Relaxed structures from a DFT study of self-trapped holes (a peroxide at charge +2) in amorphous InGaZnO4 (cooled at 270 K/ps)

They can include metastable forms and reference structures, such as a clean host or a free molecule. Learned potentials proposed many of the starting structures, and made any amorphous part.

A periodic cell (24 Ga, 24 In, 96 O and 24 Zn atoms, charge +2), relaxed in r2SCAN:
168
Lattice="13.0612 0 0 0 13.0612 0 0 0 13.0612" pbc="T T T"
O 2.178 4.297 0.121
In 2.228 12.216 0.074
Ga 1.28 2.6 0.25
O 9.562 6.041 0.339
Ga 11.774 11.78 0.404
Ga 6.586 3.926 0.531
In 7.61 7.038 0.54
O 10.629 10.367 0.467
O 12.562 1.944 0.732
O 3.56 10.809 0.693
O 8.533 8.924 0.837
O 7.885 12.178 1.143
In 11.452 6.201 1.202
O 5.758 8.435 1.174
In 6.953 10.264 1.547
O 5.176 4.061 1.7
O 11.867 8.13 1.698
O 7.901 3.814 1.828
In 5.724 0.081 1.959
Ga 11.649 1.157 2.112
O 1.726 2.728 2.137
In 3.188 4.435 2.13
O 2.167 12.704 2.109
In 10.078 9.308 2.241
O 12.065 12.404 2.166
O 11.425 4.476 2.287
O 9.886 1.543 2.535
Zn 9.653 3.652 2.55
O 6.951 6.647 2.581
O 5.441 11.212 2.639
Zn 8.665 13.012 2.647
O 4.363 1.472 2.667
O 3.426 8.438 2.671
O 1.453 5.452 2.754
Ga 5.162 7.604 2.784
O 1.156 10.18 2.766
In 3.407 10.543 2.762
Ga 2.588 1.277 2.852
Zn 6.63 4.784 2.987
Ga 12.955 8.904 2.976
In 0.141 3.881 3.207
O 8.253 10.082 3.284
O 4.233 6.093 3.434
O 7.011 0.69 3.49
In 0.741 12.056 3.49
O 12.361 1.897 3.635
O 9.619 7.785 3.766
Zn 7.76 8.004 3.82
O 11.506 9.801 3.839
In 2.286 7.053 3.889
Zn 4.908 2.558 4.19
O 0.348 7.676 4.224
O 5.932 8.534 4.209
O 3.288 3.647 4.387
O 9.446 12.528 4.419
O 1.722 0.861 4.451
O 9.673 3.636 4.646
O 6.207 4.033 4.715
O 2.952 11.408 4.658
Zn 11.049 11.525 4.673
In 9.776 1.521 4.757
Ga 10.517 8.612 5.123
In 8.106 10.858 5.225
O 12.655 12.512 5.199
Ga 6.569 0.598 5.276
Ga 0.025 1.518 5.347
O 0.091 3.64 5.34
In 4.587 5.268 5.389
O 4.833 1.148 5.571
Zn 7.953 3.768 5.612
O 2.492 5.91 5.786
O 2.414 8.54 5.848
O 7.959 1.717 5.928
O 10.004 10.245 5.914
In 3.024 0.179 6.028
Zn 11.23 3.897 5.955
Ga 5.702 8.625 6.02
In 2.065 3.802 6.143
Zn 0.031 7.987 6.083
Ga 2.988 10.232 6.087
O 11.327 1.749 6.234
O 11.256 7.408 6.21
O 6.785 12.077 6.186
O 7.478 9.064 6.379
O 5.201 6.944 6.567
O 4.702 10.018 6.723
O 1.434 1.65 6.815
Zn 0.038 11.629 6.873
Ga 2.606 7.21 7.115
O 1.96 11.484 7.081
O 4.083 4.089 7.157
O 12.479 9.772 7.158
O 7.679 4.486 7.371
O 10.614 4.685 7.55
Zn 5.613 11.491 7.646
Zn 5.939 3.889 7.841
O 0.821 7.202 7.769
Zn 10.655 10.632 7.759
Zn 7.851 1.357 7.881
Zn 10.756 6.62 7.852
O 4.033 12.813 7.986
In 10.76 1.082 8.149
Ga 8.076 8.679 8.098
O 1.324 4.008 8.23
O 11.784 12.273 8.189
O 6.171 2.051 8.341
O 9.031 12.955 8.252
Ga 9.104 4.349 8.534
Zn 5.483 6.758 8.519
O 9.005 7.159 8.46
O 3.469 6.692 8.645
Ga 1.267 2.083 8.659
O 9.106 10.064 8.709
Ga 4.636 1.296 8.814
In 0.449 9.088 8.774
O 9.266 2.494 8.905
Zn 0.32 5.531 8.871
O 6.459 8.358 9.04
O 2.54 9.338 9.002
O 12.382 2.125 9.206
In 3.298 4.573 9.153
In 2.526 11.524 9.153
O 3.157 2.42 9.348
O 1.492 0.418 9.506
O 5.427 4.994 9.469
O 11.772 6.252 9.538
O 6.213 11.468 9.474
In 8.26 11.713 9.713
Zn 12.819 12.578 9.873
O 0.581 10.882 10.052
O 11.919 1.209 10.321
O 8.675 4.993 10.301
Zn 8.972 7.028 10.371
In 2.796 7.696 10.402
O 1.822 5.677 10.484
O 4.928 0.859 10.597
O 0.116 8.419 10.723
Zn 8.997 2.074 10.772
Zn 6.71 4.803 10.846
Zn 2.864 1.067 10.898
Ga 6.24 8.649 10.864
Ga 11.918 7.156 11.113
O 3.122 11.898 11.13
O 7.963 0.505 11.17
O 4.677 7.739 11.31
In 5.187 11.827 11.312
O 10.374 8.059 11.383
O 8.887 10.948 11.507
O 7.798 8.002 11.575
Ga 0.826 9.873 11.649
Ga 6.339 1.284 11.744
O 0.26 3.194 11.734
O 10.163 2.931 11.982
O 6.803 2.999 11.979
Ga 0.951 4.932 11.962
Ga 11.76 2.048 12.109
Zn 9.529 4.684 12.127
O 2.265 8.835 12.103
O 5.876 10.064 12.051
Ga 9.421 9.384 12.253
O 12.576 6.036 12.448
O 10.921 0.142 12.61
O 6.712 5.489 12.627
Zn 9.024 12.528 12.646
O 2.227 1.168 12.659
O 0.368 11.235 12.793
O 5.566 0.148 12.959
In 4.161 9.004 12.993

A periodic cell (24 Ga, 24 In, 96 O and 24 Zn atoms, charge +2), relaxed in HSE06:
168
Lattice="13.0612 0 0 0 13.0612 0 0 0 13.0612" pbc="T T T"
O 2.175 4.307 0.131
In 2.219 12.223 0.072
Ga 1.283 2.608 0.25
O 9.563 6.024 0.337
Ga 11.771 11.77 0.408
Ga 6.572 3.938 0.543
In 7.619 7.035 0.535
O 10.634 10.349 0.482
O 12.563 1.946 0.726
O 3.492 10.781 0.705
O 8.523 8.921 0.848
In 11.447 6.193 1.184
O 5.728 8.478 1.184
O 7.891 12.146 1.159
In 6.958 10.26 1.611
O 5.155 4.067 1.699
O 11.857 8.104 1.722
O 7.888 3.83 1.836
In 5.699 0.076 1.954
Ga 11.652 1.161 2.105
O 1.73 2.737 2.135
In 3.182 4.441 2.131
O 2.144 12.72 2.098
In 10.075 9.281 2.242
O 12.064 12.41 2.163
O 11.433 4.491 2.292
O 9.896 1.547 2.551
Zn 9.647 3.659 2.562
O 6.934 6.662 2.555
O 5.408 11.216 2.614
Zn 8.653 13.029 2.647
O 4.352 1.467 2.662
O 3.413 8.441 2.737
Ga 2.579 1.279 2.847
O 1.46 5.444 2.77
Ga 5.148 7.62 2.787
O 1.136 10.189 2.779
In 3.386 10.53 2.766
Zn 6.6 4.8 2.982
Ga 12.949 8.901 2.982
In 0.141 3.885 3.204
O 8.261 10.068 3.308
O 4.234 6.096 3.436
O 6.988 0.678 3.473
In 0.732 12.066 3.473
O 12.389 1.899 3.617
O 9.617 7.777 3.774
Zn 7.758 7.979 3.818
O 11.49 9.79 3.828
In 2.281 7.041 3.898
Zn 4.891 2.554 4.197
O 0.364 7.692 4.233
O 5.939 8.53 4.21
O 1.729 0.851 4.45
O 3.283 3.654 4.399
O 9.444 12.532 4.421
O 9.667 3.623 4.653
O 6.195 4.043 4.713
O 2.965 11.399 4.662
Zn 11.048 11.524 4.654
In 9.771 1.516 4.759
Ga 10.516 8.611 5.118
In 8.126 10.849 5.237
O 12.662 12.502 5.184
Ga 6.567 0.581 5.259
Ga 0.034 1.522 5.331
O 0.097 3.637 5.331
In 4.58 5.271 5.385
O 4.832 1.121 5.553
Zn 7.938 3.76 5.61
O 2.491 5.917 5.788
O 7.953 1.702 5.911
O 2.395 8.551 5.886
O 10.016 10.245 5.911
In 3.026 0.17 6.019
Zn 11.226 3.894 5.953
Ga 5.711 8.622 6.016
In 2.063 3.809 6.14
Zn 0.038 8.001 6.096
Ga 2.998 10.231 6.09
O 11.329 1.739 6.217
O 11.263 7.433 6.22
O 6.799 12.067 6.167
O 7.482 9.063 6.383
O 5.22 6.937 6.551
O 4.71 10.01 6.718
O 1.44 1.656 6.802
Zn 0.05 11.63 6.865
O 4.079 4.102 7.148
Ga 2.595 7.206 7.122
O 1.975 11.487 7.084
O 12.496 9.779 7.189
O 7.679 4.465 7.376
O 10.607 4.69 7.546
Zn 5.618 11.495 7.631
O 0.823 7.209 7.788
Zn 10.672 10.62 7.76
Zn 7.862 1.363 7.871
Zn 5.935 3.873 7.851
Zn 10.754 6.619 7.853
O 4.033 12.814 7.986
In 10.773 1.078 8.128
Ga 8.077 8.682 8.1
O 1.335 4.006 8.227
O 11.791 12.282 8.181
O 6.166 2.031 8.322
O 9.046 12.972 8.289
Ga 9.104 4.345 8.533
Zn 5.485 6.749 8.5
O 9.011 7.174 8.468
Ga 1.283 2.083 8.644
O 3.47 6.689 8.639
O 9.103 10.074 8.696
Ga 4.639 1.288 8.821
In 0.478 9.094 8.786
O 9.291 2.491 8.89
Zn 0.335 5.541 8.888
O 6.464 8.347 9.042
O 2.552 9.342 9.028
In 3.303 4.571 9.138
O 12.384 2.095 9.213
In 2.531 11.531 9.155
O 3.167 2.425 9.341
O 1.506 0.427 9.494
O 5.417 4.988 9.467
O 11.777 6.254 9.548
O 6.236 11.519 9.456
In 8.272 11.706 9.714
Zn 12.832 12.583 9.855
O 0.61 10.895 10.05
O 11.952 1.223 10.321
O 8.661 4.989 10.295
Zn 8.966 7.029 10.377
In 2.824 7.688 10.398
O 1.836 5.68 10.487
O 4.936 0.874 10.604
Zn 9.043 2.035 10.748
O 0.07 8.464 10.722
Zn 2.869 1.07 10.899
Zn 6.688 4.79 10.86
Ga 6.231 8.624 10.86
Ga 11.915 7.17 11.112
O 3.135 11.913 11.127
O 7.967 0.513 11.188
O 4.678 7.714 11.322
In 5.196 11.847 11.279
O 10.361 8.044 11.41
O 8.899 10.94 11.499
O 7.786 8 11.585
Ga 0.837 9.879 11.644
O 0.261 3.218 11.75
Ga 6.348 1.286 11.758
O 10.172 2.924 11.969
O 6.755 3.006 12.004
Ga 0.962 4.949 11.97
O 5.823 10.062 11.979
Ga 11.773 2.061 12.107
Zn 9.514 4.671 12.11
O 2.268 8.825 12.076
Ga 9.423 9.385 12.267
O 12.59 6.059 12.45
O 10.918 0.132 12.631
O 6.711 5.495 12.637
O 2.214 1.168 12.655
Zn 9.019 12.512 12.654
O 0.367 11.236 12.786
O 5.586 0.13 12.955
In 4.166 9.031 12.961

A periodic cell (24 Ga, 24 In, 96 O and 24 Zn atoms, charge +1, net moment 1 μB), relaxed in r2SCAN:
168
Lattice="13.0612 0 0 0 13.0612 0 0 0 13.0612" pbc="T T T"
In 2.196 12.218 0.034
O 10.729 0.054 0.18
Ga 1.313 2.609 0.241
O 2.192 4.295 0.194
O 9.535 6.05 0.349
Ga 6.538 3.948 0.535
In 7.576 7.044 0.549
O 10.689 10.159 0.489
O 12.573 1.965 0.592
Ga 11.755 11.614 0.569
O 3.545 10.815 0.65
O 8.497 8.911 0.841
In 11.466 6.15 1.125
O 5.733 8.418 1.147
O 7.772 12.138 1.198
In 6.909 10.222 1.592
O 5.152 4.092 1.722
O 7.873 3.837 1.815
O 11.85 8.025 1.781
In 5.696 0.049 1.945
Ga 11.529 1.058 1.88
O 1.71 2.696 2.133
O 2.169 12.673 2.074
In 3.162 4.429 2.197
O 11.396 4.438 2.22
In 10.035 9.176 2.267
O 12.088 12.329 2.281
O 9.825 1.561 2.515
Zn 9.631 3.632 2.511
O 4.352 1.47 2.633
O 6.914 6.657 2.595
O 3.383 8.4 2.568
O 5.383 11.19 2.647
Zn 8.615 13.049 2.63
O 1.125 10.156 2.738
In 3.364 10.505 2.722
Ga 2.584 1.244 2.815
O 1.403 5.425 2.802
Ga 5.122 7.597 2.767
Zn 6.617 4.792 3.002
Ga 12.927 8.885 3
In 0.088 3.804 3.14
O 8.221 10.039 3.302
O 6.962 0.689 3.496
O 12.291 1.822 3.499
O 4.209 6.096 3.46
In 0.774 12.037 3.511
O 9.548 7.746 3.835
O 11.456 9.757 3.841
In 2.277 7.055 3.9
Zn 7.691 8.003 3.881
Zn 4.91 2.543 4.165
O 5.854 8.567 4.189
O 0.377 7.736 4.294
O 1.706 0.842 4.408
O 3.295 3.636 4.375
O 9.428 12.518 4.37
O 9.674 3.641 4.635
O 2.925 11.391 4.63
Zn 11.054 11.534 4.578
In 9.807 1.503 4.715
O 6.2 4.016 4.718
Ga 13.042 1.489 5.242
Ga 10.43 8.636 5.164
In 8.091 10.885 5.213
O 12.644 12.514 5.194
Ga 6.571 0.614 5.293
O 0.069 3.566 5.279
In 4.583 5.273 5.412
O 4.823 1.138 5.551
Zn 7.945 3.737 5.594
O 2.709 8.486 5.737
O 2.466 5.882 5.78
O 7.992 1.707 5.914
Zn 11.21 3.848 5.899
O 9.984 10.296 5.91
In 3.015 0.184 6.015
Ga 5.677 8.619 6.013
In 2.042 3.789 6.113
Zn 12.97 8.056 6.091
Ga 3.031 10.229 6.075
O 11.318 1.728 6.204
O 11.166 7.406 6.227
O 6.814 12.11 6.227
O 7.485 9.055 6.332
O 5.407 6.88 6.53
O 4.747 10.056 6.734
O 1.486 1.639 6.759
Zn 0.041 11.687 6.882
Ga 2.487 7.215 7.073
O 12.424 9.849 7.139
O 1.971 11.475 7.058
O 4.084 4.086 7.154
O 7.74 4.469 7.359
O 10.757 4.617 7.617
O 0.768 7.4 7.684
Zn 10.638 10.75 7.747
Zn 5.628 11.517 7.682
Zn 5.96 3.914 7.846
Zn 7.925 1.359 7.883
Zn 10.836 6.649 7.912
O 4.032 12.837 7.996
Ga 8.099 8.688 8.055
In 10.889 1.158 8.234
O 1.305 4.041 8.188
O 11.838 12.327 8.224
O 6.205 2.048 8.254
O 9.125 12.995 8.331
O 9.053 7.176 8.434
O 3.475 6.76 8.545
Zn 5.489 6.782 8.488
Ga 1.28 2.091 8.588
Ga 9.117 4.348 8.557
In 0.458 9.186 8.741
O 9.106 10.085 8.686
Ga 4.66 1.339 8.787
Zn 12.492 4.438 8.8
O 12.467 2.441 8.924
O 9.315 2.517 8.931
O 6.497 8.373 9.021
O 2.549 9.433 9.011
In 3.229 4.645 9.115
In 2.488 11.599 9.151
O 3.167 2.437 9.317
O 5.413 5.021 9.434
O 1.42 0.467 9.524
O 6.261 11.49 9.499
O 11.753 6.037 9.573
In 8.312 11.721 9.748
Zn 12.752 12.667 10.005
O 0.554 10.947 10.073
O 8.63 5.033 10.277
Zn 8.968 7.037 10.345
In 2.828 7.74 10.334
O 4.986 0.899 10.565
O 2.137 5.726 10.633
O 11.536 0.956 10.664
O 0.066 8.438 10.655
Zn 9.269 1.895 10.78
Zn 6.654 4.8 10.835
Ga 6.269 8.709 10.838
Zn 2.883 1.128 10.871
Ga 11.969 7.085 11.044
O 3.127 11.986 11.113
O 8.031 0.504 11.237
O 4.704 7.801 11.26
In 5.187 11.867 11.31
O 10.407 7.975 11.369
O 8.995 10.936 11.528
O 0.405 3.29 11.601
O 7.828 8.049 11.558
Ga 0.779 9.867 11.623
Ga 6.391 1.309 11.728
Ga 11.907 2.308 11.939
O 10.239 3.05 11.937
O 6.737 3.041 11.987
Ga 1.111 5.019 11.961
O 5.887 10.102 12.046
Zn 9.421 4.723 12.103
O 2.244 8.857 12.05
Ga 9.436 9.312 12.243
O 12.674 6.051 12.43
O 2.246 1.183 12.639
O 6.704 5.508 12.615
Zn 8.957 12.457 12.747
O 0.321 11.225 12.793
O 5.583 0.186 12.939
In 4.145 9.011 12.953

A periodic cell (24 Ga, 24 In, 96 O and 24 Zn atoms, charge +1, net moment 1 μB), relaxed in HSE06:
168
Lattice="13.0612 0 0 0 13.0612 0 0 0 13.0612" pbc="T T T"
In 2.186 12.222 0.03
O 10.731 0.041 0.212
Ga 1.308 2.617 0.238
O 2.183 4.304 0.203
O 9.542 6.052 0.357
Ga 6.536 3.954 0.542
O 10.688 10.147 0.504
O 12.566 1.976 0.585
In 7.583 7.051 0.55
Ga 11.752 11.605 0.581
O 3.481 10.787 0.66
O 8.489 8.914 0.855
In 11.467 6.15 1.118
O 5.711 8.454 1.156
O 7.767 12.116 1.216
O 5.134 4.111 1.703
In 6.914 10.218 1.657
O 7.864 3.843 1.824
O 11.85 8.009 1.801
In 5.682 0.042 1.939
Ga 11.521 1.044 1.865
O 1.716 2.702 2.126
O 2.155 12.687 2.061
In 3.158 4.432 2.199
O 11.406 4.456 2.227
In 10.038 9.153 2.267
O 12.092 12.322 2.292
O 9.834 1.563 2.537
Zn 9.632 3.635 2.525
Zn 8.607 0 2.632
O 4.349 1.466 2.626
O 6.899 6.668 2.574
O 3.372 8.399 2.623
O 5.352 11.193 2.622
In 3.346 10.492 2.724
Ga 2.582 1.246 2.806
O 1.413 5.414 2.821
Ga 5.11 7.61 2.772
O 1.114 10.163 2.757
Zn 6.588 4.802 2.992
Ga 12.927 8.883 3.009
In 0.089 3.8 3.133
O 8.232 10.029 3.327
O 6.944 0.677 3.483
O 12.314 1.82 3.476
O 4.212 6.098 3.465
In 0.777 12.048 3.497
O 9.551 7.74 3.837
O 11.445 9.747 3.833
In 2.275 7.044 3.912
Zn 7.693 7.979 3.876
Zn 4.893 2.536 4.176
O 5.865 8.562 4.19
O 0.392 7.748 4.303
O 1.715 0.835 4.402
O 3.292 3.641 4.381
O 9.428 12.521 4.376
Zn 11.06 11.538 4.549
O 9.67 3.63 4.646
O 2.935 11.387 4.631
In 9.797 1.5 4.72
O 6.188 4.026 4.714
Ga 13.045 1.487 5.216
Ga 10.434 8.635 5.156
In 8.117 10.876 5.228
O 12.657 12.508 5.183
Ga 6.569 0.595 5.277
O 0.075 3.556 5.267
In 4.575 5.273 5.409
O 4.821 1.11 5.538
Zn 7.93 3.732 5.593
O 2.463 5.881 5.784
O 2.701 8.488 5.758
O 7.982 1.694 5.902
Zn 11.211 3.844 5.901
O 10 10.292 5.906
In 3.014 0.176 6.008
Ga 5.686 8.62 6.009
In 2.039 3.792 6.107
Zn 12.977 8.05 6.105
Ga 3.04 10.227 6.072
O 11.317 1.72 6.189
O 11.169 7.423 6.233
O 6.826 12.097 6.205
O 7.488 9.055 6.341
O 5.4 6.882 6.517
O 1.504 1.642 6.744
O 4.754 10.051 6.727
Zn 0.049 11.68 6.874
O 4.076 4.101 7.148
Ga 2.491 7.213 7.077
O 1.985 11.472 7.061
O 12.445 9.846 7.171
O 7.739 4.456 7.363
O 10.764 4.615 7.624
O 0.781 7.405 7.697
Zn 10.658 10.719 7.75
Zn 5.635 11.521 7.667
Zn 7.922 1.367 7.875
Zn 5.952 3.903 7.853
Zn 10.824 6.646 7.91
O 4.033 12.836 7.996
Ga 8.097 8.691 8.062
In 10.879 1.146 8.207
O 6.194 2.037 8.246
O 1.301 4.021 8.185
O 11.833 12.331 8.209
O 9.052 7.188 8.444
O 9.12 13.012 8.365
O 3.472 6.752 8.547
Zn 5.485 6.773 8.471
Ga 1.308 2.085 8.571
Ga 9.118 4.347 8.554
O 9.101 10.094 8.679
Ga 4.66 1.33 8.793
Zn 12.503 4.453 8.813
In 0.487 9.182 8.755
O 12.472 2.395 8.93
O 9.326 2.519 8.915
O 6.497 8.361 9.025
O 2.563 9.428 9.035
In 3.227 4.643 9.106
In 2.5 11.592 9.152
O 3.178 2.444 9.311
O 5.404 5.016 9.433
O 1.454 0.468 9.503
O 6.282 11.542 9.483
O 11.749 6.048 9.586
In 8.321 11.716 9.754
Zn 12.781 12.68 9.956
O 0.581 10.955 10.069
O 8.623 5.029 10.272
In 2.852 7.726 10.338
Zn 8.966 7.039 10.354
O 4.989 0.911 10.572
O 11.598 1.044 10.59
O 2.146 5.722 10.631
O 0.025 8.477 10.658
Zn 9.263 1.908 10.764
Zn 6.639 4.791 10.84
Ga 6.258 8.678 10.838
Zn 2.89 1.125 10.872
Ga 11.963 7.103 11.05
O 3.137 11.991 11.111
O 8.037 0.52 11.256
O 4.706 7.765 11.281
In 5.193 11.883 11.278
O 10.394 7.972 11.39
O 9 10.937 11.529
O 0.393 3.325 11.614
O 7.818 8.052 11.57
Ga 0.79 9.874 11.618
Ga 6.394 1.306 11.742
Ga 11.903 2.343 11.944
O 10.227 3.052 11.939
O 6.702 3.04 12.003
Ga 1.118 5.04 11.97
O 2.248 8.848 12.028
O 5.83 10.096 11.974
Zn 9.39 4.722 12.111
Ga 9.433 9.317 12.257
O 12.684 6.078 12.435
O 2.219 1.181 12.627
O 6.752 5.501 12.617
O 0.318 11.223 12.792
Zn 8.957 12.452 12.762
O 5.594 0.164 12.934
In 4.15 9.035 12.927

A periodic cell (24 Ga, 24 In, 96 O and 24 Zn atoms, charge +1, net moment 1 μB), relaxed in HSE06:
168
Lattice="13.0612 0 0 0 13.0612 0 0 0 13.0612" pbc="T T T"
In 2.189 12.222 0.033
O 10.73 0.043 0.214
Ga 1.292 2.619 0.229
O 2.18 4.3 0.192
O 9.571 6.096 0.412
Ga 6.563 3.916 0.536
O 10.699 10.145 0.497
O 12.546 1.998 0.59
In 7.603 7.065 0.564
Ga 11.755 11.608 0.577
O 3.48 10.78 0.66
O 8.492 8.938 0.854
In 11.495 6.155 1.133
O 5.724 8.442 1.151
O 7.765 12.127 1.215
O 5.141 4.19 1.64
In 6.92 10.224 1.659
O 7.859 3.789 1.844
O 11.871 8.02 1.807
In 5.682 0.043 1.934
Ga 11.523 1.046 1.869
O 1.718 2.703 2.116
O 2.177 12.692 2.063
In 3.16 4.433 2.182
O 11.415 4.458 2.24
In 10.051 9.15 2.261
O 12.103 12.327 2.285
O 9.84 1.56 2.546
Zn 9.643 3.635 2.531
Zn 8.609 0.002 2.635
O 4.363 1.498 2.604
O 6.909 6.665 2.571
O 3.379 8.399 2.608
O 5.354 11.194 2.618
In 3.348 10.494 2.725
Ga 2.596 1.257 2.803
O 1.417 5.416 2.812
Ga 5.116 7.607 2.769
O 1.125 10.176 2.77
Zn 6.587 4.799 2.978
Ga 12.937 8.896 3.017
In 0.098 3.796 3.134
O 8.235 10.029 3.329
O 6.941 0.67 3.482
O 12.326 1.815 3.479
O 4.215 6.098 3.461
In 0.782 12.065 3.495
O 9.558 7.744 3.834
O 11.449 9.754 3.835
In 2.28 7.043 3.906
Zn 7.7 7.983 3.875
Zn 4.891 2.534 4.187
O 5.869 8.558 4.188
O 0.404 7.757 4.307
O 1.727 0.84 4.397
O 3.289 3.64 4.37
O 9.43 12.521 4.38
O 9.67 3.629 4.647
O 2.948 11.39 4.636
Zn 11.063 11.54 4.558
In 9.795 1.5 4.727
O 6.185 4.026 4.701
Ga 13.047 1.489 5.223
Ga 10.437 8.639 5.156
In 8.118 10.876 5.23
O 12.663 12.512 5.187
Ga 6.568 0.591 5.276
O 0.076 3.56 5.268
In 4.576 5.275 5.404
O 4.819 1.107 5.535
Zn 7.926 3.732 5.584
O 2.466 5.881 5.78
O 2.722 8.484 5.75
O 7.976 1.695 5.9
Zn 11.212 3.848 5.899
O 10.001 10.294 5.91
In 3.012 0.171 6.007
Ga 5.686 8.617 6.008
In 2.039 3.795 6.104
Zn 12.975 8.051 6.107
Ga 3.043 10.225 6.073
O 11.317 1.722 6.191
O 11.169 7.423 6.23
O 6.823 12.095 6.205
O 7.486 9.056 6.345
O 5.406 6.878 6.513
O 1.495 1.639 6.739
O 4.756 10.047 6.732
Zn 0.042 11.681 6.881
O 4.075 4.098 7.14
Ga 2.496 7.214 7.072
O 1.979 11.463 7.059
O 12.438 9.847 7.179
O 7.733 4.453 7.354
O 10.761 4.619 7.62
O 0.788 7.41 7.692
Zn 5.633 11.519 7.667
Zn 5.948 3.897 7.845
Zn 10.652 10.723 7.758
Zn 7.918 1.367 7.874
Zn 10.823 6.651 7.912
O 4.025 12.832 7.988
Ga 8.093 8.693 8.067
In 10.873 1.151 8.211
O 1.3 4.022 8.179
O 11.83 12.337 8.218
O 6.189 2.034 8.253
O 9.052 7.193 8.444
O 9.116 13.01 8.358
Ga 9.116 4.349 8.544
O 3.476 6.751 8.543
Zn 5.488 6.766 8.466
Ga 1.296 2.087 8.566
O 9.094 10.098 8.683
Ga 4.65 1.326 8.787
Zn 12.498 4.452 8.815
In 0.481 9.179 8.76
O 12.465 2.4 8.932
O 9.318 2.519 8.912
O 6.494 8.353 9.032
O 2.559 9.427 9.041
In 3.221 4.64 9.101
In 2.486 11.591 9.15
O 3.171 2.442 9.306
O 5.398 5.009 9.431
O 1.446 0.47 9.499
O 6.278 11.542 9.482
O 11.761 6.059 9.579
In 8.316 11.723 9.755
Zn 12.772 12.694 9.968
O 0.57 10.96 10.069
O 8.62 5.022 10.25
In 2.858 7.722 10.338
Zn 8.959 7.024 10.355
O 4.967 0.888 10.563
O 11.586 1.069 10.606
O 2.147 5.72 10.627
O 0.018 8.481 10.663
Zn 9.242 1.944 10.771
Zn 6.649 4.754 10.809
Ga 6.252 8.657 10.845
Zn 2.879 1.121 10.867
Ga 11.956 7.104 11.052
O 3.12 11.981 11.111
O 8.033 0.528 11.253
O 4.707 7.73 11.302
In 5.174 11.86 11.27
O 10.385 7.975 11.379
O 8.994 10.942 11.53
O 0.365 3.342 11.619
O 7.813 8.039 11.58
Ga 0.792 9.877 11.617
Ga 6.373 1.277 11.73
Ga 11.861 2.386 11.961
O 6.631 3.017 11.988
O 10.179 3.091 11.966
Ga 1.114 5.048 11.966
O 2.25 8.845 12.024
O 5.813 10.079 11.968
Zn 9.256 4.745 12.188
Ga 9.439 9.323 12.253
O 12.694 6.096 12.44
O 2.198 1.18 12.619
O 7.02 5.41 12.588
O 0.323 11.223 12.794
Zn 8.955 12.46 12.76
O 5.578 0.14 12.928
In 4.144 9.022 12.938
